Relaxed crystal structures

LiLa3SiS7 (P63), relaxed in HSE06:
{"group": "P6_3", "cell": {"a": 10.368, "c": 5.754}, "sites": [["La", "6c", 0.1216, 0.3568, 0], ["Si", "2b", "1/3", "2/3", 0.4141], ["Li", "2a", 0, 0, 0.2565], ["S", "2b", "1/3", "2/3", 0.7778], ["S", "6c", 0.0811, 0.2413, 0.5128], ["S", "6c", 0.1172, 0.5929, 0.2737]]}

La3MgGaS7 (P63), relaxed in HSE06:
{"group": "P6_3", "cell": {"a": 10.234, "c": 6.103}, "sites": [["La", "6c", 0.14, 0.3756, 0], ["Ga", "2b", "1/3", "2/3", 0.4191], ["Mg", "2a", 0, 0, 0.2906], ["S", "2b", "1/3", "2/3", 0.7864], ["S", "6c", 0.0892, 0.2344, 0.5471], ["S", "6c", 0.1003, 0.5825, 0.2694]]}

La2ScCl9 (P63), relaxed in HSE06:
{"group": "P6_3", "cell": {"a": 6.902, "c": 19.422}, "sites": [["La", "2a", 0, 0, 0], ["La", "2b", "1/3", "2/3", 0.1679], ["Sc", "2b", "1/3", "2/3", 0.3526], ["Cl", "6c", 0.3172, 0.3195, 0.0897], ["Cl", "6c", 0.6112, 0.6593, 0.2723], ["Cl", "6c", 0.3262, 0.3611, 0.4241]]}

La2ScCl9 (P63), relaxed in HSE06:
{"group": "P6_3", "cell": {"a": 6.74, "c": 18.77}, "sites": [["La", "2a", 0, 0, 0], ["La", "2b", "1/3", "2/3", 0.1803], ["Sc", "2b", "2/3", "1/3", 0.3402], ["Cl", "6c", 0.3247, 0.331, 0.091], ["Cl", "6c", 0.662, 0.6348, 0.2641], ["Cl", "6c", 0.3608, 0.3294, 0.4164]]}

La2YCl9 (P63), relaxed in HSE06:
{"group": "P6_3", "cell": {"a": 6.855, "c": 19.201}, "sites": [["La", "2a", 0, 0, 0], ["La", "2b", "1/3", "2/3", 0.1733], ["Y", "2b", "2/3", "1/3", 0.3367], ["Cl", "6c", 0.3216, 0.3318, 0.0872], ["Cl", "6c", 0.656, 0.6431, 0.2571], ["Cl", "6c", 0.3457, 0.3231, 0.416]]}

La2YCl9 (P63), relaxed in r2SCAN:
{"group": "P6_3", "cell": {"a": 6.724, "c": 19.18}, "sites": [["La", "2a", 0, 0, 0], ["La", "2b", "1/3", "2/3", 0.1739], ["Y", "2b", "2/3", "1/3", 0.3368], ["Cl", "6c", 0.335, 0.3328, 0.0871], ["Cl", "6c", 0.6719, 0.6577, 0.2573], ["Cl", "6c", 0.3477, 0.3384, 0.4165]]}

La2LuCl9 (P63), relaxed in HSE06:
{"group": "P6_3", "cell": {"a": 6.823, "c": 19.055}, "sites": [["La", "2a", 0, 0, 0], ["La", "2b", "1/3", "2/3", 0.1753], ["Lu", "2b", "2/3", "1/3", 0.3377], ["Cl", "6c", 0.3227, 0.3315, 0.0883], ["Cl", "6c", 0.6579, 0.641, 0.2592], ["Cl", "6c", 0.3503, 0.3251, 0.4162]]}

La3MgAlS7 (P63), no spin, relaxed in HSE06:
{"group": "P6_3", "cell": {"a": 10.225, "c": 6.099}, "sites": [["La", "6c", 0.1388, 0.3758, 0], ["Al", "2b", "1/3", "2/3", 0.4197], ["Mg", "2a", 0, 0, 0.2909], ["S", "2b", "1/3", "2/3", 0.7838], ["S", "6c", 0.0882, 0.2344, 0.5475], ["S", "6c", 0.1032, 0.5843, 0.2729]]}

La2LuCl9 (P63/m), relaxed in HSE06:
{"group": "P6_3/m", "cell": {"a": 7.521, "c": 12.642}, "sites": [["Lu", "2c", "1/3", "2/3", 0.25], ["La", "4f", "1/3", "2/3", 0.583], ["Cl", "6h", 0.3893, 0.3103, 0.25], ["Cl", "12i", 0.3959, 0.3018, 0.5905]]}

La2LuCl9 (Cmcm), relaxed in HSE06:
{"group": "Cmcm", "cell": {"a": 11.937, "b": 13.249, "c": 8.721}, "sites": [["Lu", "4c", 0, 0.2364, 0.25], ["La", "8g", 0.3324, 0.2457, 0.25], ["Cl", "4c", 0, 0.6, 0.25], ["Cl", "8g", 0.1586, 0.1019, 0.25], ["Cl", "8f", 0, 0.1519, 0.5642], ["Cl", "16h", 0.1544, 0.3386, 0.4299]]}

La2LuCl9 (P321), relaxed in HSE06:
{"group": "P321", "cell": {"a": 12.647, "c": 7.112}, "sites": [["La", "1a", 0, 0, 0], ["La", "3e", 0.3444, 0, 0], ["Lu", "2d", "1/3", "2/3", 0.0022], ["Cl", "6g", 0.2077, 0.0701, 0.2219], ["Cl", "6g", 0.5596, 0.1382, 0.2064], ["Cl", "6g", 0.2579, 0.7847, 0.2108]]}
